Relaxed structures from a DFT study of an O vacancy holding one H in amorphous In-Ga-Zn oxide (In:Ga:Zn = 1:1:2)

They can include metastable forms and reference structures, such as a clean host or a free molecule. Learned potentials proposed many of the starting structures, and made any amorphous part.

A periodic cell (Ga18HIn18O89Zn36, charge +1), relaxed in r2SCAN:
162
Lattice="12.9094 0 0 0 12.9094 0 0 0 12.9094" pbc="T T T"
O 6.093 5.974 0.026
Ga 9.521 0.103 0.065
O 7.473 8.889 0.058
Ga 7.559 2.695 0.18
O 4.269 3.544 0.21
Ga 9.264 8.423 0.263
O 2.818 10.353 0.296
O 6.455 1.28 0.406
O 2.6 7.17 0.473
Zn 3.915 11.859 0.54
O 0.248 4.851 0.56
Ga 3.593 8.737 0.588
In 11.05 5.586 0.666
O 0.844 0.168 0.775
O 9.261 6.696 0.838
O 5.845 11.614 0.821
Ga 12.049 8.96 1.006
Zn 7.601 5.854 1.152
Zn 12.342 11.883 1.204
O 3.606 0.732 1.297
Zn 6.4 9.836 1.378
O 10.308 9.286 1.518
In 0.909 6.719 1.584
O 9.102 12.268 1.646
O 10.899 3.728 1.709
O 7.642 3.855 1.661
O 4.827 8.82 1.918
Zn 5.277 1.42 2.018
In 3.222 4.054 1.964
Ga 1.915 0.873 2.059
O 1.606 2.686 2.126
O 0.57 8.733 2.098
Zn 7.224 12.34 2.098
In 12.864 3.915 2.535
O 11.948 6.286 2.533
Zn 9.355 3.931 2.734
O 1.732 5.295 2.901
O 4.477 5.514 2.902
O 7.425 10.47 2.941
Zn 6.126 4.428 2.98
O 7.016 6.379 2.97
In 9.551 10.565 3.009
O 11.91 11.135 2.966
O 4.604 2.888 3.095
O 6.6 0.795 3.278
In 5.173 7.408 3.368
O 2.014 0.083 3.693
Zn 8.525 7.18 3.74
Zn 0.154 9.624 3.729
O 12.12 1.294 3.897
O 9.453 5.481 4.162
O 9.134 2.67 4.304
O 9.457 8.712 4.308
Ga 11.61 12.449 4.261
Zn 2.962 5.629 4.362
Ga 7.518 1.779 4.472
O 12.285 4.26 4.543
In 11.55 6.268 4.541
O 9.854 12.026 4.502
Zn 6.453 10.286 4.597
Zn 3.017 11.658 4.653
O 6.586 3.472 4.761
O 1.633 10.255 4.775
Zn 0.974 1.088 4.908
O 6.073 8.426 4.933
O 4.938 11.484 4.938
Ga 4.658 2.974 4.971
O 3.505 7.36 4.954
In 11.117 2.692 5.05
O 12.875 8.054 5.087
Zn 8.255 4.379 5.253
O 3.397 4.173 5.449
Zn 1.97 8.435 5.434
Ga 5.581 0.039 5.846
O 7.362 0.636 5.909
O 12.54 12.375 5.861
O 4.6 1.542 6.048
Ga 8.962 9.009 6.065
O 7.824 10.492 6.131
Zn 8.809 12.25 6.069
O 1.37 2.081 6.393
Zn 0.92 11.037 6.449
O 11.099 6.433 6.595
In 4.86 8.038 6.561
O 2.64 12.01 6.75
O 8.256 7.467 6.827
Zn 2.24 3.689 6.9
O 10.93 2.194 7.012
O 8.932 4.359 7.039
O 3.076 9.23 6.984
In 12.185 8.192 7.137
O 10.485 9.372 7.068
Zn 11.587 0.356 7.333
Ga 9.46 6.142 7.303
Zn 2.037 0.787 7.6
Ga 3.943 10.925 7.552
O 5.431 12.221 7.605
O 9.791 12.589 7.702
O 5.726 6.542 7.778
O 0.985 7.238 7.827
O 5.413 9.602 7.938
Zn 6.89 10.83 7.86
Ga 9.812 3.136 8.098
O 0.332 10.118 8.086
O 3.602 4.404 8.236
Zn 10.245 10.674 8.376
O 0.992 3.856 8.535
O 0.166 0.616 8.57
Zn 5.212 1.043 8.61
Zn 7.361 7.26 8.643
H 5.888 2.723 8.652
In 1.941 8.858 8.772
Zn 0.525 5.707 8.947
Ga 4.443 5.883 8.86
O 3.3 0.973 9.095
Zn 12.735 2.462 9.104
O 9.047 6.233 9.109
O 8.355 10.772 9.075
O 10.986 3.958 9.274
Zn 0.016 11.715 9.349
O 3.599 7.528 9.366
O 3.327 10.761 9.396
O 9.019 2.17 9.527
In 8.762 12.858 9.562
O 11.879 6.764 9.669
O 6.732 0.617 9.945
Zn 7.009 2.576 9.868
In 2.689 3.688 9.911
O 11.076 11.518 9.86
In 4.92 9.294 10.02
Ga 10.491 5.653 10.05
O 6.826 8.176 10.222
Ga 2.992 12.459 10.257
O 4.371 5.232 10.674
O 1.491 5.375 10.759
O 1.402 8.637 10.845
O 6.055 10.768 10.896
O 1.256 12.084 10.878
In 7.951 9.938 10.971
O 12.379 2.336 11.144
Zn 12.665 7.673 11.113
In 10.38 2.881 11.199
In 2.845 6.878 11.31
O 2.121 2.523 11.476
O 6.876 3.535 11.551
O 9.83 9.239 11.6
Zn 10.997 10.841 11.627
O 8.522 12.166 11.608
O 4.098 0.029 11.654
O 10.305 4.897 11.711
In 6.272 12.616 11.831
Zn 0.173 0.665 11.928
O 4.435 8.308 11.859
Zn 1.38 10.365 11.948
Zn 0.723 3.798 12.001
Zn 6.292 7.582 12.014
Ga 5.398 4.552 12.066
Zn 3.576 1.774 12.49
O 9.19 1.929 12.611
O 11.269 12.663 12.574
O 12.521 10.316 12.771
O 12.094 7.407 12.889

A periodic cell (Ga18HIn18O89Zn36, charge +1), relaxed in HSE06:
162
Lattice="12.9094 0 0 0 12.9094 0 0 0 12.9094" pbc="T T T"
O 6.111 5.979 0.006
Ga 9.512 0.104 0.053
O 7.47 8.891 0.065
Ga 7.558 2.699 0.167
O 4.259 3.566 0.212
Ga 9.255 8.427 0.27
O 2.82 10.358 0.31
O 6.444 1.293 0.375
O 2.583 7.193 0.462
Zn 3.915 11.873 0.541
O 0.244 4.861 0.559
Ga 3.591 8.745 0.593
In 11.052 5.585 0.671
O 0.819 0.189 0.798
O 9.269 6.696 0.825
O 5.845 11.625 0.819
Ga 12.038 8.951 1.01
Zn 7.604 5.858 1.148
Zn 12.334 11.881 1.212
O 3.589 0.75 1.289
Zn 6.392 9.845 1.38
O 10.301 9.282 1.525
O 7.646 3.858 1.645
In 0.91 6.716 1.579
O 9.105 12.258 1.629
O 10.913 3.743 1.72
O 4.829 8.805 1.917
Zn 5.273 1.432 2
In 3.228 4.054 1.97
Ga 1.907 0.891 2.064
O 1.603 2.704 2.131
O 0.556 8.713 2.097
Zn 7.231 12.34 2.098
In 12.871 3.941 2.532
O 11.963 6.267 2.545
Zn 9.355 3.919 2.727
O 1.746 5.302 2.887
O 4.481 5.521 2.9
O 7.429 10.476 2.937
Zn 6.131 4.435 2.981
O 7.016 6.387 2.966
In 9.545 10.565 3.006
O 11.911 11.129 2.977
O 4.609 2.899 3.094
O 6.628 0.833 3.233
In 5.177 7.406 3.368
O 2.023 0.105 3.695
Zn 8.536 7.166 3.748
Zn 0.165 9.618 3.721
O 12.107 1.276 3.92
O 9.461 5.478 4.168
O 9.134 2.673 4.303
O 9.44 8.722 4.306
Ga 11.608 12.433 4.273
Zn 2.977 5.624 4.36
Ga 7.514 1.786 4.463
O 12.279 4.244 4.538
In 11.56 6.245 4.545
O 9.855 12.008 4.5
Zn 6.46 10.282 4.596
Zn 3.026 11.663 4.638
O 6.593 3.477 4.756
O 1.647 10.251 4.761
Zn 0.965 1.092 4.914
O 6.054 8.428 4.932
O 4.955 11.507 4.896
In 11.11 2.683 5.038
Ga 4.665 2.979 4.967
O 3.514 7.355 4.957
O 12.884 8.044 5.084
Zn 8.268 4.37 5.267
Zn 1.986 8.438 5.424
O 3.407 4.172 5.452
Ga 5.583 0.035 5.843
O 7.364 0.625 5.877
O 12.531 12.362 5.87
O 4.629 1.548 6.036
Ga 8.976 9.006 6.066
O 7.834 10.483 6.136
Zn 8.814 12.247 6.069
O 1.398 2.071 6.401
Zn 0.935 11.037 6.433
O 11.101 6.445 6.584
In 4.858 8.042 6.558
O 2.656 11.995 6.739
O 8.274 7.469 6.832
Zn 2.255 3.682 6.91
O 10.903 2.185 6.987
O 8.945 4.365 7.05
O 3.082 9.218 6.99
In 12.192 8.201 7.109
O 10.491 9.365 7.074
Zn 11.58 0.36 7.34
Ga 9.473 6.145 7.31
Zn 2.04 0.765 7.604
Ga 3.939 10.917 7.566
O 5.434 12.207 7.589
O 9.778 12.586 7.723
O 5.717 6.562 7.782
O 0.959 7.243 7.839
Zn 6.888 10.81 7.849
O 5.403 9.596 7.943
Ga 9.818 3.129 8.097
O 0.36 10.104 8.063
O 3.597 4.431 8.251
Zn 10.226 10.665 8.39
O 0.164 0.601 8.572
Zn 5.203 1.032 8.604
H 5.877 2.727 8.64
O 0.993 3.857 8.556
Zn 7.365 7.254 8.647
In 1.938 8.842 8.764
Zn 0.494 5.705 8.946
Ga 4.444 5.904 8.866
O 3.305 0.919 9.088
Zn 12.781 2.437 9.145
O 9.049 6.23 9.111
O 8.34 10.779 9.087
O 10.968 3.948 9.288
Zn 0.041 11.689 9.342
O 3.597 7.541 9.373
O 3.335 10.747 9.404
O 9.018 2.16 9.522
In 8.719 12.864 9.55
O 11.863 6.737 9.7
O 6.717 0.621 9.946
Zn 7.005 2.583 9.867
In 2.681 3.769 9.93
O 11.121 11.456 9.855
In 4.924 9.3 10.023
Ga 10.474 5.638 10.066
O 6.824 8.189 10.219
Ga 2.997 12.441 10.267
O 4.369 5.255 10.68
O 1.489 5.413 10.768
O 1.397 8.637 10.835
O 6.055 10.767 10.909
O 1.265 12.072 10.885
In 7.943 9.941 10.975
Zn 12.675 7.65 11.122
O 12.37 2.327 11.16
In 10.377 2.875 11.193
In 2.843 6.908 11.31
O 2.136 2.562 11.451
O 6.865 3.543 11.548
O 9.805 9.25 11.612
Zn 10.999 10.829 11.628
O 8.517 12.184 11.59
O 4.098 0.029 11.657
O 10.303 4.878 11.723
In 6.265 12.617 11.829
Zn 0.142 0.638 11.941
O 4.428 8.324 11.859
Zn 0.719 3.797 12.01
Zn 6.283 7.598 12.016
Zn 1.377 10.353 11.961
Ga 5.394 4.563 12.069
Zn 3.569 1.787 12.479
O 9.19 1.932 12.605
O 11.256 12.65 12.572
O 12.518 10.31 12.789
O 12.086 7.403 12.898

A periodic cell (Ga18HIn18O89Zn36, net moment 1 μB), relaxed in r2SCAN:
162
Lattice="12.9094 0 0 0 12.9094 0 0 0 12.9094" pbc="T T T"
Ga 9.513 0.1 0.01
O 7.426 8.817 0.032
Ga 7.545 2.75 0.121
O 5.968 5.889 0.063
O 6.226 1.458 0.207
O 4.01 3.685 0.276
Ga 9.224 8.388 0.25
O 2.753 10.416 0.353
O 2.608 7.231 0.498
Zn 3.928 11.876 0.485
O 0.361 4.78 0.569
In 11.071 5.586 0.646
Ga 3.566 8.811 0.621
O 9.239 6.628 0.73
O 0.783 0.254 0.759
O 5.882 11.649 0.778
Ga 12.046 8.926 0.948
Zn 7.55 5.828 1.064
O 3.643 0.772 1.231
Zn 12.326 11.901 1.199
Zn 6.392 9.823 1.325
O 10.306 9.184 1.524
In 0.933 6.696 1.576
O 9.147 12.167 1.555
O 10.906 3.717 1.656
O 7.65 3.834 1.669
Ga 1.962 0.839 1.987
O 4.803 8.88 1.955
Zn 5.288 1.393 2.051
In 3.183 4.023 2.095
O 0.531 8.698 2.089
Zn 7.292 12.255 2.08
In 12.841 3.925 2.529
O 11.963 6.226 2.518
O 1.592 2.587 2.58
Zn 9.374 3.913 2.711
O 7.011 6.405 2.903
O 7.446 10.424 2.91
Zn 6.151 4.432 2.958
O 1.722 5.304 2.962
O 4.49 5.481 3.011
In 9.594 10.525 2.993
O 11.911 11.125 2.956
O 6.804 0.885 3.059
O 4.62 2.842 3.15
In 5.159 7.404 3.346
O 2.046 0.042 3.627
Zn 8.505 7.171 3.714
Zn 0.124 9.58 3.723
O 12.176 1.255 3.956
O 9.446 5.476 4.128
O 9.205 2.66 4.309
O 9.454 8.682 4.316
Ga 11.649 12.42 4.295
Ga 7.589 1.764 4.412
Zn 2.965 5.632 4.429
O 9.838 12.064 4.413
Zn 1.222 1.513 4.544
O 12.263 4.254 4.54
In 11.532 6.269 4.534
Zn 6.445 10.256 4.561
Zn 2.98 11.608 4.615
O 6.641 3.445 4.743
O 1.614 10.2 4.756
O 4.941 11.512 4.811
O 6.047 8.412 4.925
Ga 4.734 2.996 5.016
O 3.466 7.378 4.967
In 11.181 2.647 5.1
O 12.798 8.039 5.108
Zn 8.314 4.346 5.248
O 3.466 4.182 5.499
Zn 1.89 8.378 5.497
Ga 5.567 0.007 5.797
O 7.348 0.568 5.782
O 12.336 12.133 5.958
Zn 8.815 12.191 6
O 4.644 1.545 6.091
Ga 8.935 8.951 6.075
O 7.809 10.451 6.109
O 1.389 2.151 6.268
Zn 0.893 10.994 6.413
O 11.061 6.381 6.587
In 4.824 8.035 6.559
O 2.615 12.009 6.694
O 8.215 7.4 6.813
Zn 2.291 3.707 6.938
O 3.057 9.262 6.963
O 10.994 2.175 7.063
O 8.926 4.293 7.055
O 10.423 9.301 7.125
In 12.126 8.12 7.222
Zn 11.517 0.283 7.346
Ga 9.428 6.088 7.307
Zn 1.898 0.758 7.452
Ga 3.913 10.926 7.528
O 5.402 12.216 7.554
O 1.049 7.238 7.709
O 9.7 12.571 7.668
O 5.663 6.539 7.779
Zn 6.88 10.822 7.841
O 5.397 9.612 7.913
Ga 9.815 3.086 8.132
O 0.315 10.093 8.081
O 3.571 4.411 8.327
Zn 5.16 1.131 8.39
H 6.022 2.652 8.386
Zn 10.196 10.675 8.367
O 0.144 0.625 8.523
O 1.043 3.83 8.57
Zn 7.318 7.192 8.646
In 1.915 8.877 8.76
Zn 0.638 5.711 8.854
Ga 4.379 5.914 8.901
O 3.189 1.036 9.019
Zn 12.654 2.499 8.978
O 9.046 6.199 9.117
O 8.322 10.779 9.08
O 11.048 3.972 9.205
O 3.564 7.629 9.324
Zn 0.02 11.7 9.306
O 3.31 10.809 9.358
O 11.888 6.847 9.484
In 8.676 12.908 9.525
O 9.265 2.049 9.582
In 2.819 3.193 9.848
O 11.093 11.496 9.823
O 6.671 0.67 9.894
Zn 6.476 2.639 10.019
Ga 10.575 5.665 9.963
In 4.903 9.296 9.993
O 6.792 8.138 10.217
Ga 2.97 12.478 10.207
O 4.469 5.642 10.74
O 4.635 2.879 10.835
O 1.23 5.744 10.809
O 1.405 8.699 10.84
O 6.053 10.762 10.845
O 1.233 12.118 10.854
In 7.919 9.889 10.953
O 12.534 2.416 11.139
Zn 12.831 7.424 11.071
In 10.444 2.85 11.21
In 2.888 6.966 11.33
O 7.016 3.727 11.548
O 10.556 4.891 11.636
O 9.795 9.259 11.617
Zn 11.001 10.817 11.582
O 8.48 12.194 11.575
O 4.075 12.876 11.609
Zn 0.664 4.086 11.73
In 6.274 12.606 11.752
Zn 0.102 0.643 11.888
O 4.43 8.434 11.893
Zn 1.358 10.375 11.932
Ga 5.248 4.47 11.967
Zn 6.192 7.455 11.974
Zn 4.188 1.828 12.448
O 11.267 12.688 12.508
O 9.185 1.936 12.643
O 12.497 10.346 12.787
O 12.137 7.365 12.851

A periodic cell (Ga18HIn18O89Zn36, net moment 1 μB), relaxed in HSE06:
162
Lattice="12.9094 0 0 0 12.9094 0 0 0 12.9094" pbc="T T T"
Ga 9.509 0.103 0.009
O 5.986 5.893 0.043
O 7.425 8.816 0.034
Ga 7.543 2.752 0.116
O 6.231 1.458 0.198
O 4.018 3.695 0.284
Ga 9.218 8.391 0.251
O 2.764 10.414 0.352
O 2.586 7.247 0.481
Zn 3.933 11.885 0.48
O 0.348 4.795 0.573
In 11.07 5.586 0.648
Ga 3.565 8.808 0.615
O 9.248 6.632 0.726
O 0.773 0.263 0.777
O 5.886 11.654 0.771
Ga 12.036 8.921 0.951
Zn 7.553 5.833 1.063
O 3.635 0.78 1.226
Zn 12.323 11.896 1.201
Zn 6.388 9.828 1.325
O 10.297 9.193 1.522
In 0.93 6.696 1.57
O 9.145 12.172 1.553
O 10.916 3.735 1.671
O 7.651 3.839 1.659
O 4.806 8.857 1.944
Ga 1.961 0.856 1.987
Zn 5.282 1.407 2.045
In 3.19 4.029 2.094
O 0.517 8.683 2.087
Zn 7.291 12.262 2.079
In 12.85 3.944 2.523
O 11.972 6.22 2.526
O 1.589 2.605 2.56
Zn 9.369 3.91 2.706
O 1.735 5.31 2.943
O 7.011 6.41 2.905
O 7.444 10.433 2.907
O 6.802 0.9 3.045
Zn 6.154 4.443 2.961
O 4.491 5.496 3.001
In 9.582 10.528 2.988
O 11.91 11.121 2.962
O 4.621 2.859 3.148
In 5.165 7.406 3.347
O 2.063 0.063 3.624
Zn 8.515 7.155 3.727
Zn 0.132 9.579 3.714
O 12.166 1.238 3.968
O 9.453 5.47 4.141
O 9.194 2.659 4.3
O 9.434 8.695 4.314
Ga 11.642 12.405 4.303
Ga 7.578 1.768 4.403
Zn 2.979 5.635 4.418
O 9.838 12.044 4.414
Zn 1.206 1.509 4.547
O 12.261 4.238 4.531
In 11.545 6.246 4.535
Zn 6.452 10.252 4.565
Zn 2.984 11.618 4.611
O 6.643 3.448 4.741
O 1.617 10.206 4.75
O 4.948 11.519 4.8
O 6.028 8.413 4.927
Ga 4.737 3.002 5.012
O 3.474 7.378 4.97
In 11.165 2.641 5.07
O 12.81 8.027 5.101
Zn 8.321 4.332 5.266
O 3.478 4.19 5.496
Zn 1.909 8.394 5.48
Ga 5.57 0.004 5.794
O 7.348 0.561 5.759
O 12.328 12.129 5.962
Zn 8.816 12.191 6.003
O 4.666 1.548 6.073
Ga 8.947 8.95 6.077
O 7.816 10.444 6.118
O 1.422 2.146 6.266
Zn 0.898 11.003 6.408
O 11.065 6.394 6.574
In 4.821 8.04 6.559
O 2.621 12.005 6.697
O 8.234 7.4 6.819
Zn 2.3 3.711 6.935
O 10.947 2.162 7.013
O 3.06 9.256 6.97
O 8.941 4.299 7.067
O 10.432 9.293 7.13
In 12.137 8.13 7.185
Zn 11.508 0.295 7.345
Ga 9.445 6.092 7.315
Zn 1.896 0.756 7.461
Ga 3.908 10.924 7.538
O 5.4 12.211 7.544
O 1.021 7.238 7.729
O 9.692 12.562 7.683
O 5.65 6.555 7.782
Zn 6.876 10.809 7.838
O 5.386 9.612 7.917
Ga 9.831 3.077 8.128
O 0.336 10.085 8.067
O 3.574 4.422 8.328
Zn 5.155 1.122 8.385
H 6.015 2.65 8.377
Zn 10.183 10.668 8.379
O 0.136 0.625 8.525
O 1.054 3.825 8.583
Zn 7.32 7.177 8.648
In 1.909 8.86 8.755
Zn 0.612 5.704 8.873
Ga 4.373 5.925 8.905
O 3.188 1.035 9.026
Zn 12.687 2.489 9.039
O 9.049 6.187 9.118
O 8.31 10.787 9.093
O 11.048 3.955 9.215
O 3.56 7.637 9.328
Zn 0.034 11.69 9.304
O 3.322 10.816 9.364
In 8.66 0.001 9.524
O 11.876 6.812 9.519
O 9.294 2.03 9.578
In 2.833 3.204 9.837
O 11.123 11.454 9.821
O 6.672 0.668 9.897
Zn 6.463 2.637 10.026
Ga 10.561 5.644 9.981
In 4.902 9.302 9.993
O 6.788 8.147 10.208
Ga 2.976 12.48 10.213
O 4.458 5.649 10.74
O 4.625 2.894 10.837
O 1.243 5.746 10.818
O 1.402 8.699 10.829
In 7.91 9.882 10.95
O 6.055 10.753 10.859
O 1.244 12.119 10.856
Zn 12.835 7.418 11.08
O 12.519 2.413 11.158
In 10.436 2.843 11.209
In 2.884 6.974 11.324
O 7.008 3.726 11.55
O 10.536 4.87 11.649
O 9.774 9.267 11.623
Zn 11 10.811 11.585
O 8.478 12.212 11.568
O 4.087 12.878 11.605
Zn 0.669 4.092 11.743
In 6.277 12.601 11.748
Zn 0.096 0.634 11.905
O 4.42 8.437 11.883
Zn 1.359 10.368 11.937
Ga 5.245 4.48 11.967
Zn 6.184 7.471 11.971
Zn 4.197 1.835 12.445
O 11.257 12.679 12.512
O 9.186 1.94 12.643
O 12.496 10.338 12.795
O 12.123 7.363 12.857

A periodic cell (Ga18HIn18O89Zn36, charge -1), relaxed in r2SCAN:
162
Lattice="12.9094 0 0 0 12.9094 0 0 0 12.9094" pbc="T T T"
Ga 9.519 0.1 0.014
O 7.434 8.796 0.03
Ga 7.564 2.739 0.135
O 6.002 5.879 0.066
O 6.267 1.427 0.236
O 4.128 3.655 0.329
Ga 9.232 8.379 0.264
O 2.757 10.413 0.369
O 0.386 4.761 0.515
O 2.617 7.221 0.491
Zn 3.943 11.867 0.492
In 11.092 5.575 0.608
Ga 3.568 8.804 0.619
O 0.79 0.246 0.735
O 9.263 6.642 0.832
O 5.89 11.622 0.771
Ga 12.055 8.921 0.953
Zn 7.567 5.822 1.079
O 3.663 0.764 1.237
Zn 12.34 11.893 1.204
Zn 6.4 9.8 1.325
O 10.314 9.207 1.52
O 10.916 3.71 1.625
In 0.942 6.677 1.554
O 9.131 12.182 1.565
O 7.65 3.825 1.688
Ga 1.971 0.826 1.963
O 4.807 8.858 1.954
Zn 5.284 1.416 2.077
In 3.198 4.006 2.092
O 0.539 8.679 2.092
Zn 7.272 12.26 2.076
O 1.599 2.572 2.549
In 12.854 3.913 2.488
O 11.985 6.198 2.494
Zn 9.391 3.911 2.689
O 7.005 6.403 2.921
O 7.439 10.422 2.91
Zn 6.155 4.428 2.978
O 1.737 5.285 2.95
O 4.492 5.465 3.036
In 9.588 10.538 2.989
O 11.922 11.12 2.962
O 6.786 0.875 3.086
O 4.582 2.822 3.214
In 5.145 7.395 3.366
O 2.028 12.903 3.59
Zn 8.536 7.165 3.668
Zn 0.136 9.567 3.725
O 12.175 1.25 3.934
O 9.464 5.471 4.099
O 9.202 2.663 4.284
O 9.441 8.691 4.3
Ga 11.656 12.416 4.3
Ga 7.588 1.769 4.42
Zn 2.957 5.598 4.446
O 9.846 12.06 4.419
Zn 1.218 1.464 4.526
O 12.274 4.244 4.505
In 11.546 6.256 4.518
Zn 6.432 10.259 4.561
Zn 2.974 11.594 4.622
O 6.639 3.447 4.753
O 1.608 10.179 4.785
O 4.942 11.534 4.794
O 6.001 8.427 4.941
O 3.433 7.358 4.984
In 11.183 2.651 5.076
Ga 4.72 3.009 5.074
O 12.77 8.029 5.092
Zn 8.324 4.352 5.226
O 3.502 4.229 5.606
Zn 1.856 8.348 5.557
Ga 5.585 0.005 5.806
O 7.367 0.569 5.79
Zn 8.835 12.196 6.015
O 12.347 12.165 5.964
O 4.688 1.55 6.144
Ga 8.912 8.953 6.058
O 7.804 10.463 6.098
O 1.494 2.107 6.218
Zn 0.896 11.015 6.426
O 11.024 6.399 6.56
In 4.792 8.008 6.578
O 2.635 12.006 6.693
O 8.171 7.409 6.784
O 10.889 2.157 7.005
Zn 2.214 3.741 6.972
O 8.893 4.318 7.042
O 3.064 9.271 6.976
O 10.401 9.314 7.107
In 12.089 8.128 7.219
Ga 9.396 6.107 7.291
Zn 11.542 0.335 7.36
Zn 1.948 0.773 7.469
Ga 3.93 10.925 7.531
O 5.421 12.199 7.554
O 1.039 7.313 7.667
O 9.733 12.557 7.678
O 5.609 6.483 7.785
Zn 6.89 10.809 7.845
O 5.413 9.588 7.916
Ga 9.791 3.102 8.116
O 0.307 10.136 8.093
O 0.764 3.983 8.242
Zn 5.175 1.159 8.386
H 6.1 2.648 8.383
Zn 10.221 10.677 8.371
O 0.172 0.669 8.524
O 3.442 4.353 8.47
Zn 7.263 7.168 8.628
Zn 0.585 5.762 8.812
In 1.905 8.91 8.771
Ga 4.327 5.854 8.923
O 3.237 1.009 9.029
Zn 12.768 2.565 9.071
O 9.006 6.251 9.094
O 8.336 10.764 9.079
O 10.952 4.013 9.227
O 3.547 7.616 9.313
Zn 0.025 11.747 9.311
O 3.325 10.8 9.363
O 11.834 6.917 9.456
In 8.69 12.899 9.523
O 9.195 2.063 9.554
O 11.102 11.497 9.839
O 6.682 0.642 9.893
Zn 6.561 2.625 10.019
Ga 10.532 5.716 9.951
In 4.902 9.281 9.989
In 2.8 3.123 10.06
O 6.783 8.123 10.211
Ga 2.989 12.473 10.216
O 4.503 5.664 10.77
O 1.181 5.834 10.772
O 1.401 8.737 10.842
O 6.064 10.741 10.844
O 4.745 2.873 10.857
In 7.927 9.861 10.944
O 1.248 12.13 10.856
O 12.428 2.381 11.101
Zn 12.822 7.444 11.052
In 10.387 2.905 11.172
In 2.873 6.97 11.312
O 7.102 3.733 11.559
O 10.443 4.955 11.63
O 9.801 9.237 11.622
Zn 11.007 10.805 11.594
O 8.496 12.181 11.576
O 4.097 12.86 11.62
Zn 0.895 4.034 11.705
In 6.292 12.587 11.748
Zn 0.07 0.672 11.884
O 4.426 8.432 11.89
Zn 1.367 10.399 11.935
Ga 5.307 4.453 11.955
Zn 6.179 7.434 11.959
Zn 4.25 1.816 12.451
O 11.267 12.656 12.535
O 9.201 1.933 12.644
O 12.133 7.371 12.842
O 12.51 10.338 12.793

A periodic cell (Ga18HIn18O89Zn36, charge -1), relaxed in HSE06:
162
Lattice="12.9094 0 0 0 12.9094 0 0 0 12.9094" pbc="T T T"
Ga 9.515 0.105 0.01
O 6.02 5.884 0.047
O 7.432 8.797 0.033
Ga 7.567 2.741 0.131
O 6.272 1.429 0.226
O 4.131 3.667 0.336
Ga 9.225 8.382 0.264
O 2.768 10.413 0.369
O 0.376 4.775 0.518
O 2.596 7.238 0.476
Zn 3.948 11.877 0.487
In 11.092 5.574 0.612
Ga 3.566 8.803 0.615
O 0.78 0.258 0.751
O 9.27 6.645 0.818
O 5.895 11.629 0.765
Ga 12.045 8.915 0.955
Zn 7.571 5.825 1.079
O 3.656 0.773 1.234
Zn 12.338 11.89 1.204
Zn 6.395 9.807 1.325
In 0.939 6.675 1.548
O 10.305 9.213 1.519
O 10.929 3.725 1.641
O 9.13 12.185 1.559
O 7.654 3.829 1.681
O 4.809 8.838 1.945
Ga 1.968 0.842 1.964
Zn 5.278 1.429 2.073
In 3.206 4.011 2.093
O 0.524 8.663 2.089
Zn 7.273 12.268 2.074
O 1.596 2.59 2.532
In 12.862 3.931 2.484
O 11.994 6.19 2.504
Zn 9.391 3.906 2.689
O 1.75 5.291 2.933
O 7.006 6.407 2.924
O 7.437 10.431 2.907
Zn 6.158 4.437 2.984
O 4.495 5.479 3.029
In 9.576 10.54 2.982
O 11.922 11.118 2.966
O 6.79 0.894 3.068
O 4.585 2.84 3.214
In 5.153 7.396 3.365
O 2.042 0.014 3.587
Zn 8.547 7.15 3.682
Zn 0.143 9.566 3.716
O 12.165 1.236 3.954
O 9.472 5.466 4.111
O 9.195 2.662 4.283
O 9.422 8.704 4.298
Ga 11.649 12.402 4.304
Ga 7.577 1.774 4.413
Zn 2.972 5.601 4.438
O 9.846 12.041 4.417
Zn 1.205 1.462 4.53
O 12.269 4.228 4.498
In 11.56 6.234 4.521
Zn 6.439 10.254 4.564
Zn 2.981 11.604 4.615
O 6.641 3.451 4.752
O 1.613 10.184 4.774
O 4.952 11.54 4.784
O 5.983 8.427 4.941
O 3.442 7.358 4.986
In 11.17 2.645 5.059
Ga 4.72 3.014 5.074
O 12.781 8.017 5.087
Zn 8.33 4.342 5.242
Zn 1.874 8.364 5.537
O 3.505 4.231 5.601
Ga 5.588 0 5.804
O 7.367 0.56 5.766
Zn 8.836 12.193 6.015
O 12.337 12.154 5.965
O 4.711 1.553 6.13
Ga 8.925 8.951 6.061
O 7.811 10.454 6.108
O 1.533 2.096 6.216
Zn 0.902 11.022 6.418
O 11.025 6.412 6.548
In 4.789 8.012 6.578
O 2.644 11.997 6.691
O 8.19 7.408 6.789
O 10.868 2.152 6.977
Zn 2.213 3.742 6.973
O 3.065 9.261 6.983
O 8.909 4.323 7.052
O 10.41 9.305 7.114
In 12.099 8.136 7.184
Ga 9.411 6.111 7.301
Zn 11.535 0.338 7.357
Zn 1.952 0.764 7.475
Ga 3.925 10.919 7.541
O 5.42 12.193 7.544
O 1.01 7.312 7.69
O 9.723 12.552 7.69
O 5.593 6.499 7.788
Zn 6.885 10.796 7.842
O 5.402 9.586 7.92
Ga 9.803 3.097 8.115
O 0.332 10.128 8.077
O 0.754 3.978 8.241
Zn 5.168 1.15 8.382
H 6.093 2.653 8.377
Zn 10.206 10.672 8.383
O 0.171 0.657 8.518
O 3.441 4.364 8.474
Zn 7.262 7.157 8.629
Zn 0.552 5.751 8.828
In 1.899 8.893 8.766
Ga 4.319 5.864 8.929
O 3.236 1.005 9.037
Zn 12.799 2.549 9.094
O 9.003 6.243 9.096
O 8.324 10.773 9.091
O 10.936 4.009 9.24
O 3.544 7.624 9.32
Zn 0.043 11.732 9.309
O 3.337 10.805 9.368
O 9.218 2.047 9.548
O 11.815 6.887 9.491
In 8.67 12.905 9.519
O 11.134 11.455 9.835
O 6.679 0.643 9.894
Zn 6.549 2.625 10.028
Ga 10.511 5.701 9.974
In 4.9 9.287 9.99
In 2.812 3.142 10.061
O 6.779 8.134 10.204
Ga 2.996 12.473 10.221
O 4.491 5.669 10.772
O 1.192 5.843 10.779
O 1.398 8.738 10.831
O 4.74 2.887 10.86
In 7.918 9.857 10.94
O 6.066 10.734 10.857
O 1.26 12.128 10.859
O 12.415 2.368 11.104
Zn 12.825 7.438 11.058
In 10.389 2.896 11.165
In 2.87 6.979 11.308
O 7.094 3.732 11.564
O 10.429 4.931 11.646
O 9.778 9.248 11.627
Zn 11.006 10.801 11.596
O 8.493 12.204 11.567
O 4.109 12.863 11.618
Zn 0.903 4.045 11.713
In 6.294 12.583 11.744
Zn 0.064 0.664 11.895
O 4.417 8.437 11.883
Zn 1.367 10.392 11.941
Ga 5.304 4.463 11.959
Zn 6.172 7.452 11.96
Zn 4.26 1.823 12.451
O 11.258 12.647 12.538
O 9.206 1.938 12.642
O 12.119 7.368 12.849
O 12.508 10.329 12.802
